Relaxed crystal structures

NaTa3O6 (Immm), relaxed in r2SCAN:
{"group": "Immm", "cell": {"a": 7.086, "b": 10.264, "c": 6.499}, "sites": [["Na", "4j", 0.5, 0, 0.266], ["Ta", "8n", 0.2284, 0.2202, 0], ["Ta", "4i", 0, 0, 0.201], ["O", "16o", 0.1939, 0.1355, 0.2771], ["O", "4g", 0, 0.3284, 0], ["O", "4h", 0.5, 0.1655, 0]]}

Ba3Ta3O6(BO3)2 (P-62m), relaxed in r2SCAN:
{"group": "P-62m", "cell": {"a": 8.856, "c": 4.027}, "sites": [["Ba", "3g", 0.6031, 0, 0.5], ["Ta", "3f", 0.2456, 0, 0], ["B", "2c", "1/3", "2/3", 0], ["O", "3g", 0.2611, 0, 0.5], ["O", "3f", 0.8101, 0, 0], ["O", "6j", 0.5115, 0.1793, 0]]}

LaTa3O6 (Immm), relaxed in r2SCAN:
{"group": "Immm", "cell": {"a": 7.163, "b": 10.421, "c": 6.799}, "sites": [["La", "4j", 0.5, 0, 0.2415], ["Ta", "8n", 0.2272, 0.2208, 0], ["Ta", "4i", 0, 0, 0.1841], ["O", "16o", 0.1976, 0.1369, 0.2737], ["O", "4g", 0, 0.3342, 0], ["O", "4h", 0.5, 0.1785, 0]]}

Th2Ta3O11 (Cm), relaxed in r2SCAN:
{"group": "Cm", "cell": {"a": 6.17, "b": 11.684, "c": 6.452, "beta": 109.11}, "sites": [["Th", "4b", 0.825, 0.344, 0.5], ["Ta", "2a", 0.3935, 0, 0.0212], ["Ta", "4b", 0.8414, 0.1696, -0.0006], ["O", "2a", 0.7319, 0, 0.0064], ["O", "4b", 0.1347, 0.1098, 0.0406], ["O", "4b", 0.9963, 0.3277, 0.9791], ["O", "2a", 0.4604, 0, 0.3529], ["O", "2a", 0.2549, 0, 0.6865], ["O", "4b", 0.9282, 0.1981, 0.3142], ["O", "4b", 0.7111, 0.1926, 0.6809]]}

Th2Ta3O11 (P-62m), no spin, relaxed in r2SCAN:
{"group": "P-62m", "cell": {"a": 6.378, "c": 6.538}, "sites": [["Th", "2d", "1/3", "2/3", 0.5], ["Ta", "3f", 0.3498, 0, 0], ["O", "3f", 0.764, 0, 0], ["O", "2c", "1/3", "2/3", 0], ["O", "6i", 0.4165, 0, 0.2966]]}

Ta5O7 (I-4m2), relaxed in r2SCAN:
{"group": "I-4m2", "cell": {"a": 4.127, "c": 17.064}, "sites": [["Ta", "4f", 0, 0.5, 0.0004], ["Ta", "4e", 0, 0, 0.119], ["Ta", "2c", 0, 0.5, 0.25], ["O", "2b", 0, 0, 0.5], ["O", "4f", 0, 0.5, 0.1267], ["O", "4f", 0, 0.5, 0.8794], ["O", "4e", 0, 0, 0.2461]]}

CaTaSiO5 (C2/c), relaxed in r2SCAN:
{"group": "C2/c", "cell": {"a": 6.67, "b": 8.909, "c": 7.246, "beta": 113.54}, "sites": [["Ca", "4e", 0, 0.1619, 0.25], ["Ta", "4b", 0.5, 0, 0.5], ["Si", "4e", 0, 0.1825, 0.75], ["O", "4e", 0.5, 0.0796, 0.75], ["O", "8f", 0.1748, 0.0689, 0.9111], ["O", "8f", 0.3879, 0.2118, 0.3681]]}

Ta3WO6 (P-1), relaxed in r2SCAN:
{"group": "P-1", "cell": {"a": 6.675, "b": 6.671, "c": 6.485, "alpha": 74.44, "beta": 74.24, "gamma": 74.64}, "sites": [["W", "2i", 0.2865, 0.0655, 0.9018], ["Ta", "2i", 0.8875, 0.2833, 0.0575], ["Ta", "2i", 0.0531, 0.8768, 0.2941], ["Ta", "2i", 0.2835, 0.2532, 0.2394], ["O", "2i", 0.4193, 0.7511, 0.8334], ["O", "2i", 0.8278, 0.4272, 0.7496], ["O", "2i", 0.7522, 0.8313, 0.4263], ["O", "2i", 0.9657, 0.1977, 0.3593], ["O", "2i", 0.37, 0.928, 0.2241], ["O", "2i", 0.1904, 0.3846, 0.9425]]}

SrTaO3 (Pm-3m), relaxed in PBEsol:
{"group": "Pm-3m", "cell": {"a": 4.018}, "sites": [["Sr", "1b", 0.5, 0.5, 0.5], ["Ta", "1a", 0, 0, 0], ["O", "3d", 0.5, 0, 0]]}
